Relaxed structures: Pm-3m ScF3(110) on P3221 SiO2(10-11)

4 cells of ScF3(110) on 3 of SiO2(10-11), with [1-11] along [2-1-1-3]; the film is strained by +4.7% and +3.9% in the plane and −3.6% along its normal. The learned potential PET-MAD placed the film on the substrate, for up to three pairs of terminations. DFT then relaxed up to 6 Å on each side of the interface, with the rest of the substrate held and the rest of the film rigid, and the same atoms of each slab alone.

The interface (84 F, 108 O, 28 Sc and 54 Si atoms), relaxed in r2SCAN+rVV10:
274
Lattice="2.437 6.8404 0 -12.185 6.8404 0 0 0 53.76" pbc="T T F"
O -0.618 2.595 6.728
O -7.929 9.435 6.728
O -3.055 9.435 6.728
Si -1.241 3.105 8.022
Si -8.552 9.945 8.022
Si -3.678 9.945 8.022
O -6.097 4.836 8.221
O -1.223 4.836 8.221
O -8.534 11.677 8.221
O -2.802 2.795 8.409
O -10.113 9.635 8.409
O -5.239 9.635 8.409
Si -6.719 5.871 9.184
Si -1.845 5.871 9.184
Si -9.156 12.712 9.184
O -11.034 7.322 9.28
O -6.16 7.322 9.28
O -1.286 7.322 9.28
O -0.416 2.668 9.417
O -7.727 9.509 9.417
O -2.853 9.509 9.417
Si -3.779 2.146 9.471
Si -11.091 8.986 9.471
Si -6.216 8.986 9.471
O -8.015 5.514 10.026
O -3.141 5.514 10.026
O 1.733 5.514 10.026
O -3.243 2.411 10.978
O -10.554 9.251 10.978
O -5.68 9.251 10.978
Si -8.625 5.906 11.5
Si -3.751 5.906 11.5
Si 1.123 5.906 11.5
O -5.261 5.304 11.595
O -0.387 5.304 11.595
O -8.641 7.499 11.603
O -3.767 7.499 11.603
O 1.107 7.499 11.603
O -7.698 12.145 11.595
Si -2.279 1.862 12.129
Si -9.59 8.702 12.129
Si -4.716 8.702 12.129
O -7.673 5.252 12.616
O -2.799 5.252 12.616
O -10.11 12.092 12.616
O -1.33 3.045 12.675
O -8.641 9.886 12.675
O -3.767 9.886 12.675
Si -6.179 4.657 12.801
Si -1.305 4.657 12.801
Si -8.616 11.497 12.801
O -10.51 8.105 13.311
O -5.636 8.105 13.311
O -0.762 8.105 13.311
O -5.636 5.041 14.27
O -0.762 5.041 14.27
O -8.073 11.881 14.27
Si -11.053 8.488 14.78
Si -6.179 8.488 14.78
Si -1.305 8.488 14.78
O -3.767 3.26 14.906
O 1.107 3.26 14.906
O -6.204 10.1 14.906
O -0.345 1.033 14.975
O -7.656 7.874 14.975
O -2.782 7.874 14.975
Si -4.701 4.455 15.451
Si 0.173 4.455 15.451
Si -7.138 11.295 15.451
O -10.093 7.877 15.928
O -5.219 7.877 15.928
O -0.345 7.877 15.928
O -8.641 5.65 15.996
O -3.767 5.65 15.996
O 1.107 5.65 15.996
Si -8.616 7.262 16.123
Si -3.742 7.262 16.123
Si 1.132 7.262 16.123
O -5.636 3.869 16.633
O -0.762 3.869 16.633
O -8.073 10.709 16.633
O -0.762 0.805 17.591
O -8.073 7.645 17.591
O -3.199 7.645 17.591
Si -6.179 4.253 18.101
Si -1.305 4.253 18.101
Si -8.616 11.093 18.101
O -6.204 5.864 18.228
O -1.33 5.864 18.228
O -8.641 12.705 18.228
O -2.782 3.638 18.296
O -10.093 10.478 18.296
O -5.219 10.478 18.296
Si -12.012 7.059 18.773
Si -7.138 7.059 18.773
Si -2.264 7.059 18.773
O -5.219 3.641 19.249
O -0.345 3.641 19.249
O -7.656 10.481 19.249
O -11.078 8.255 19.318
O -6.204 8.255 19.318
O -1.33 8.255 19.318
Si -3.742 3.026 19.444
Si -11.053 9.866 19.444
Si -6.179 9.866 19.444
O -8.073 6.474 19.954
O -3.199 6.474 19.954
O 1.675 6.474 19.954
O -3.199 3.41 20.913
O -10.51 10.25 20.913
O -5.636 10.25 20.913
Si -8.578 6.841 21.437
Si -3.736 6.779 21.449
Si 1.173 6.859 21.44
O -1.32 1.628 21.559
O -5.155 6.045 21.648
O -10.053 6.235 21.645
O -8.626 8.451 21.567
O -0.279 6.218 21.677
O -3.93 8.366 21.653
Si -2.255 2.83 22.09
Si -9.56 9.659 22.076
Si -4.827 9.604 22.159
O -1.291 4 22.641
O -7.601 6.214 22.556
O -2.697 6.228 22.555
O 2.148 6.261 22.585
O -8.6 10.841 22.585
O -6.258 3.908 22.661
Si -6.168 5.506 22.786
Si -1.24 5.605 22.821
Si -8.578 12.44 22.772
O -3.243 2.274 23.245
O -10.511 9.136 23.27
O -5.83 9.146 23.358
O -5.64 5.822 24.271
O -0.658 5.96 24.305
O -8.063 12.73 24.265
Si -3.68 2.791 24.712
Si -11.021 9.585 24.73
O -3.41 4.386 24.785
O -0.378 2.314 24.916
O 1.357 4.363 24.892
Si -6.126 9.582 24.905
O -2.798 9.425 25.045
O -5.959 11.195 24.952
O -3.438 6.935 25.101
Si -4.346 5.63 25.203
Si -9.3 5.626 25.305
Si 0.456 5.596 25.412
O -8.373 6.919 25.369
O -7.633 9.354 25.434
O -2.832 1.993 25.812
Si -3.59 8.32 25.922
O -5.157 8.748 25.887
O -10.158 8.844 25.864
O 1.277 6.865 25.963
Si -1.28 1.665 26.113
Si -8.642 8.315 26.153
F -0.248 4.985 26.742
F -4.812 5.451 26.705
F -7.59 12.332 26.733
F -7.139 4.009 27.423
O -2.986 8.047 27.369
O -0.887 2.314 27.513
O -8.579 8.062 27.721
Sc -0.304 3.632 28.821
F -1.595 5.504 28.905
Sc -9.797 7.263 28.997
Sc -2.718 7.286 29.077
F -10.996 9.004 29.092
F -8.816 5.449 29.219
Sc -5.125 10.606 29.184
F -4 8.934 29.646
F -6.663 9.636 30.029
F 0.98 4.714 30.077
F -4.019 6.232 30.137
F -1.291 8.155 30.139
F -8.907 13.18 30.067
F -1.458 2.985 30.268
F -6.316 4.808 30.275
F -8.807 7.907 30.514
Sc -10.009 12.365 31.544
Sc -2.661 2.123 31.648
F 0.969 7.244 31.635
F -8.789 10.667 31.626
F -3.901 3.81 31.668
Sc -5.112 5.549 31.666
F -6.284 7.279 31.707
Sc -7.564 8.95 31.666
F -1.458 2.975 32.99
F -6.332 4.685 32.99
F 0.979 4.685 32.99
F -11.206 6.395 32.99
F -3.895 6.395 32.99
F -8.769 8.105 32.99
F -1.458 8.105 32.99
F -6.332 9.815 32.99
Sc -0.24 3.83 34.364
F -8.769 5.54 34.364
F -1.458 5.54 34.364
Sc -9.988 7.25 34.364
Sc -2.677 7.25 34.364
F -11.206 8.96 34.364
F -3.895 8.96 34.364
Sc -5.114 10.671 34.364
F -1.458 2.975 35.738
F -6.332 4.685 35.738
F 0.979 4.685 35.738
F -11.206 6.395 35.738
F -3.895 6.395 35.738
F -8.769 8.105 35.738
F -1.458 8.105 35.738
F -6.332 9.815 35.738
Sc -2.677 2.12 37.112
F -3.895 3.83 37.112
Sc -5.114 5.54 37.112
F -6.332 7.25 37.112
F 0.979 7.25 37.112
Sc -7.551 8.96 37.112
F -8.769 10.671 37.112
Sc -9.988 12.381 37.112
F -1.458 2.975 38.487
F -6.332 4.685 38.487
F 0.979 4.685 38.487
F -11.206 6.395 38.487
F -3.895 6.395 38.487
F -8.769 8.105 38.487
F -1.458 8.105 38.487
F -6.332 9.815 38.487
Sc -0.24 3.83 39.861
F -8.769 5.54 39.861
F -1.458 5.54 39.861
Sc -9.988 7.25 39.861
Sc -2.677 7.25 39.861
F -11.206 8.96 39.861
F -3.895 8.96 39.861
Sc -5.114 10.671 39.861
F -1.458 2.975 41.235
F -6.332 4.685 41.235
F 0.979 4.685 41.235
F -11.206 6.395 41.235
F -3.895 6.395 41.235
F -8.769 8.105 41.235
F -1.458 8.105 41.235
F -6.332 9.815 41.235
Sc -2.677 2.12 42.589
F -3.898 3.83 42.553
Sc -5.114 5.54 42.589
F -6.335 7.251 42.553
F 0.976 7.251 42.553
Sc -7.551 8.96 42.589
F -8.772 10.671 42.553
Sc -9.988 12.38 42.589
F -1.568 2.889 44.064
F -6.214 4.762 44.066
F 1.097 4.762 44.066
F -4.005 6.309 44.064
F -8.652 8.183 44.066
F -1.341 8.183 44.066
F -6.442 9.729 44.064
F -8.879 13.15 44.064
F -8.763 5.535 45.074
F -1.452 5.535 45.074
F -11.2 8.955 45.074
F -3.889 8.955 45.074
Sc -0.23 3.82 45.215
Sc -9.978 7.241 45.215
Sc -2.667 7.241 45.215
Sc -5.104 10.661 45.215
F -0.22 3.827 47.036
F -9.968 7.247 47.036
F -2.657 7.247 47.036
F -5.094 10.667 47.036

The strained slab of Pm-3m ScF3(110) alone (84 F and 28 Sc atoms), relaxed in r2SCAN+rVV10:
112
Lattice="2.437 6.8404 0 -12.185 6.8404 0 0 0 33.6" pbc="T T F"
F -0.299 3.771 6.884
F -10.035 7.201 6.884
F -2.721 7.2 6.884
F -5.165 10.617 6.884
Sc -0.279 3.785 8.693
Sc -10.026 7.206 8.693
Sc -2.715 7.206 8.693
Sc -5.153 10.626 8.693
F -8.805 5.496 8.875
F -1.494 5.496 8.875
F -11.242 8.917 8.875
F -3.931 8.916 8.876
F -1.608 2.844 9.849
F -6.251 4.724 9.844
F 1.062 4.725 9.842
F -4.046 6.263 9.848
F -8.687 8.144 9.844
F -1.377 8.145 9.844
F -6.483 9.684 9.849
F -8.92 13.105 9.849
Sc -2.71 2.068 11.323
Sc -5.147 5.488 11.322
Sc -7.584 8.909 11.323
Sc -10.021 12.329 11.322
F -3.93 3.78 11.366
F -6.366 7.2 11.365
F 0.944 7.2 11.366
F -8.804 10.62 11.365
F -1.492 2.924 12.678
F -6.366 4.634 12.678
F 0.945 4.634 12.678
F -11.24 6.344 12.678
F -3.929 6.344 12.678
F -8.803 8.054 12.678
F -1.492 8.054 12.678
F -6.366 9.765 12.678
Sc -0.274 3.779 14.052
F -8.803 5.489 14.052
F -1.492 5.489 14.052
Sc -10.022 7.199 14.052
Sc -2.711 7.199 14.052
F -11.24 8.91 14.052
F -3.929 8.91 14.052
Sc -5.148 10.62 14.052
F -1.492 2.924 15.426
F -6.366 4.634 15.426
F 0.945 4.634 15.426
F -11.24 6.344 15.426
F -3.929 6.344 15.426
F -8.803 8.054 15.426
F -1.492 8.054 15.426
F -6.366 9.765 15.426
Sc -2.711 2.069 16.8
F -3.929 3.779 16.8
Sc -5.148 5.489 16.8
F -6.366 7.199 16.8
F 0.945 7.199 16.8
Sc -7.585 8.91 16.8
F -8.803 10.62 16.8
Sc -10.022 12.33 16.8
F -1.492 2.924 18.174
F -6.366 4.634 18.174
F 0.945 4.634 18.174
F -11.24 6.344 18.174
F -3.929 6.344 18.174
F -8.803 8.054 18.174
F -1.492 8.054 18.174
F -6.366 9.765 18.174
Sc -0.274 3.779 19.548
F -8.803 5.489 19.548
F -1.492 5.489 19.548
Sc -10.022 7.199 19.548
Sc -2.711 7.199 19.548
F -11.24 8.91 19.548
F -3.929 8.91 19.548
Sc -5.148 10.62 19.548
F -1.492 2.924 20.923
F -6.366 4.634 20.923
F 0.945 4.634 20.923
F -11.24 6.344 20.923
F -3.929 6.344 20.923
F -8.803 8.054 20.923
F -1.492 8.054 20.923
F -6.366 9.765 20.923
F -3.932 3.78 22.24
F -6.369 7.2 22.24
F 0.942 7.2 22.24
F -8.806 10.62 22.24
Sc -2.711 2.069 22.277
Sc -5.148 5.489 22.277
Sc -7.585 8.909 22.277
Sc -10.022 12.33 22.277
F -1.601 2.838 23.752
F -6.248 4.712 23.753
F 1.063 4.712 23.753
F -4.038 6.258 23.752
F -8.685 8.132 23.753
F -1.374 8.132 23.753
F -6.475 9.679 23.752
F -8.912 13.099 23.752
F -8.797 5.484 24.761
F -1.486 5.484 24.761
F -11.234 8.905 24.761
F -3.923 8.905 24.761
Sc -0.264 3.77 24.903
Sc -10.012 7.19 24.903
Sc -2.701 7.19 24.903
Sc -5.138 10.61 24.903
F -0.253 3.776 26.724
F -10.001 7.196 26.724
F -2.69 7.196 26.724
F -5.127 10.616 26.724

The interface (84 F, 108 O, 28 Sc and 54 Si atoms), relaxed in r2SCAN+rVV10:
274
Lattice="2.437 6.8404 0 -12.185 6.8404 0 0 0 53.76" pbc="T T F"
O -8.968 6.982 7.455
O -4.094 6.982 7.455
O 0.78 6.982 7.455
O -6.568 5.485 7.602
O -1.694 5.485 7.602
O -9.005 12.325 7.602
Si -7.606 6.693 8.065
Si -2.732 6.693 8.065
Si 2.142 6.693 8.065
O -3.172 3.316 8.187
O -10.483 10.157 8.187
O -5.609 10.157 8.187
Si -6.869 4.304 8.645
Si -1.995 4.304 8.645
Si -9.306 11.144 8.645
O -11.675 7.887 8.799
O -6.801 7.887 8.799
O -1.927 7.887 8.799
Si -4.204 2.579 9.192
Si 0.67 2.579 9.192
O -5.615 3.442 9.209
O -0.741 3.442 9.209
Si -6.641 9.419 9.192
O -8.052 10.282 9.209
O -7.765 5.482 9.644
O -2.891 5.482 9.644
O -10.202 12.323 9.644
O -3.419 2.608 10.642
O -10.73 9.449 10.642
O -5.856 9.449 10.642
Si -8.576 5.924 11.034
Si -3.702 5.924 11.034
Si 1.172 5.924 11.034
O -8.772 7.538 11.013
O -3.898 7.538 11.013
O 0.976 7.538 11.013
O -5.158 5.261 11.235
O -0.284 5.261 11.235
O -7.595 12.101 11.235
Si -2.355 1.904 11.652
Si -9.666 8.745 11.652
Si -4.792 8.745 11.652
O -1.33 3.045 12.231
O -7.618 5.372 12.21
O -2.744 5.372 12.21
O -8.641 9.886 12.231
O -3.767 9.886 12.231
O -10.055 12.213 12.21
Si -6.179 4.657 12.357
Si -1.305 4.657 12.357
Si -8.616 11.497 12.357
O -10.51 8.105 12.867
O -5.636 8.105 12.867
O -0.762 8.105 12.867
O -5.636 5.041 13.826
O -0.762 5.041 13.826
O -8.073 11.881 13.826
Si -11.053 8.488 14.336
Si -6.179 8.488 14.336
Si -1.305 8.488 14.336
O -0.345 1.033 14.531
O -3.767 3.26 14.462
O 1.107 3.26 14.462
O -7.656 7.874 14.531
O -2.782 7.874 14.531
O -6.204 10.1 14.462
Si -4.701 4.455 15.007
Si 0.173 4.455 15.007
Si -7.138 11.295 15.007
O -10.093 7.877 15.484
O -5.219 7.877 15.484
O -0.345 7.877 15.484
O -8.641 5.65 15.552
O -3.767 5.65 15.552
O 1.107 5.65 15.552
Si -8.616 7.262 15.679
Si -3.742 7.262 15.679
Si 1.132 7.262 15.679
O -5.636 3.869 16.189
O -0.762 3.869 16.189
O -8.073 10.709 16.189
O -0.762 0.805 17.147
O -8.073 7.645 17.147
O -3.199 7.645 17.147
Si -6.179 4.253 17.657
Si -1.305 4.253 17.657
Si -8.616 11.093 17.657
O -6.204 5.864 17.784
O -1.33 5.864 17.784
O -8.641 12.705 17.784
O -2.782 3.638 17.852
O -10.093 10.478 17.852
O -5.219 10.478 17.852
Si -12.012 7.059 18.329
Si -7.138 7.059 18.329
Si -2.264 7.059 18.329
O -5.219 3.641 18.805
O -0.345 3.641 18.805
O -7.656 10.481 18.805
O -11.078 8.255 18.874
O -6.204 8.255 18.874
O -1.33 8.255 18.874
Si -3.742 3.026 19
Si -11.053 9.866 19
Si -6.179 9.866 19
O -8.073 6.474 19.51
O -3.199 6.474 19.51
O 1.675 6.474 19.51
O -3.199 3.41 20.469
O -10.51 10.25 20.469
O -5.636 10.25 20.469
Si 1.193 6.845 21.023
Si -8.525 6.916 20.985
Si -3.662 6.862 21.012
O -8.479 8.536 21.027
O -1.355 1.618 21.127
O -3.736 8.477 21.101
O -5.116 6.242 21.278
O -10.013 6.398 21.274
O -0.231 6.169 21.353
Si -9.439 9.719 21.555
Si -4.658 9.686 21.623
Si -2.29 2.817 21.669
O -8.517 10.934 22.042
O -7.556 6.243 22.07
O -6.126 4.009 22.167
O -2.678 6.304 22.163
O 2.206 6.309 22.164
O -1.364 3.995 22.259
Si -6.112 5.613 22.377
Si -8.514 12.515 22.368
Si -1.258 5.598 22.468
O -3.26 2.251 22.841
O -10.289 9.1 22.779
O -5.585 9.175 22.858
O -10.434 5.862 23.885
O -5.674 5.938 23.894
O -0.85 5.891 24.009
Si -10.967 9.495 24.171
O -0.199 1.894 24.264
O 1.091 4.242 24.325
Si -5.974 9.784 24.294
Si -3.692 2.607 24.354
O -5.727 11.37 24.368
O -3.867 4.196 24.546
O -8.237 7.134 24.474
O -7.55 9.63 24.613
O -2.644 8.662 24.653
Si -9.103 5.789 24.816
Si 0.221 5.357 25.137
Si -4.881 5.305 25.163
Si -8.465 8.501 25.254
O -2.54 2.156 25.384
O -10.013 8.9 25.354
O -5.135 8.977 25.431
Si -1.146 1.385 25.455
O 1.161 6.64 25.503
O -4.021 6.569 25.75
Si -3.76 8.135 25.662
O -5.754 4.636 26.336
O -9.367 5.839 26.386
O -0.357 4.745 26.517
F -0.413 1.853 26.804
F -1.523 7.215 26.78
F -7.927 8.267 26.761
F -9.838 11.056 26.911
F -3.44 8.68 27.169
Sc -6.4 3.755 27.959
Sc -11.011 10.116 28.013
Sc -0.923 5.976 28.059
Sc -8.906 6.719 28.057
F -10.184 8.233 28.078
F -7.581 5.175 28.491
F 0.338 4.791 29.069
F -2.556 5.517 29.123
F -5.066 9.286 29.145
F -4.911 3.997 29.187
F -10.089 5.715 29.237
F -0.02 7.428 29.152
F -7.481 7.637 29.243
F -0.185 2.276 29.288
F -9.596 10.416 29.429
Sc -1.284 1.379 30.62
F -4.938 6.556 30.553
Sc -6.185 8.309 30.605
F -2.572 3.124 30.667
Sc -3.72 4.818 30.654
F 2.312 6.502 30.677
Sc -8.641 11.625 30.676
F -7.28 10.023 30.77
F -0.093 2.268 31.999
F -4.967 3.978 31.999
F -9.841 5.688 31.999
F -2.53 5.688 31.999
F -7.404 7.398 31.999
F -0.093 7.398 31.999
F -4.967 9.108 31.999
F -9.841 10.818 31.999
F -7.404 4.833 33.373
F -0.093 4.833 33.373
Sc -8.622 6.543 33.373
Sc -1.311 6.543 33.373
F -9.841 8.253 33.373
F -2.53 8.253 33.373
Sc -11.059 9.963 33.373
Sc -3.748 9.963 33.373
F -0.093 2.268 34.747
F -4.967 3.978 34.747
F -9.841 5.688 34.747
F -2.53 5.688 34.747
F -7.404 7.398 34.747
F -0.093 7.398 34.747
F -4.967 9.108 34.747
F -9.841 10.818 34.747
Sc -1.311 1.413 36.121
F -2.53 3.123 36.121
Sc -3.748 4.833 36.121
F -4.967 6.543 36.121
Sc -6.185 8.253 36.121
F -7.404 9.963 36.121
Sc -8.622 11.673 36.121
F -9.841 13.383 36.121
F -0.093 2.268 37.496
F -4.967 3.978 37.496
F -9.841 5.688 37.496
F -2.53 5.688 37.496
F -7.404 7.398 37.496
F -0.093 7.398 37.496
F -4.967 9.108 37.496
F -9.841 10.818 37.496
F -7.404 4.833 38.87
F -0.093 4.833 38.87
Sc -8.622 6.543 38.87
Sc -1.311 6.543 38.87
F -9.841 8.253 38.87
F -2.53 8.253 38.87
Sc -11.059 9.963 38.87
Sc -3.748 9.963 38.87
F -0.093 2.268 40.244
F -4.967 3.978 40.244
F -9.841 5.688 40.244
F -2.53 5.688 40.244
F -7.404 7.398 40.244
F -0.093 7.398 40.244
F -4.967 9.108 40.244
F -9.841 10.818 40.244
Sc -1.311 1.413 41.598
F -2.527 3.122 41.562
Sc -3.748 4.833 41.598
F -4.965 6.543 41.562
Sc -6.185 8.253 41.598
F -7.402 9.963 41.562
Sc -8.622 11.674 41.598
F -9.838 13.383 41.562
F -0.211 2.191 43.075
F -4.858 4.064 43.073
F -9.959 5.611 43.075
F -2.648 5.611 43.075
F -7.295 7.484 43.073
F 0.016 7.484 43.073
F -5.085 9.031 43.075
F -9.732 10.904 43.073
F -7.41 4.838 44.083
F -0.099 4.838 44.083
F -9.847 8.258 44.083
F -2.536 8.258 44.083
Sc 1.116 3.133 44.224
Sc -8.632 6.553 44.224
Sc -1.321 6.553 44.224
Sc -3.758 9.973 44.224
F 1.105 3.126 46.045
F -8.643 6.546 46.045
F -1.332 6.546 46.045
F -3.769 9.967 46.045
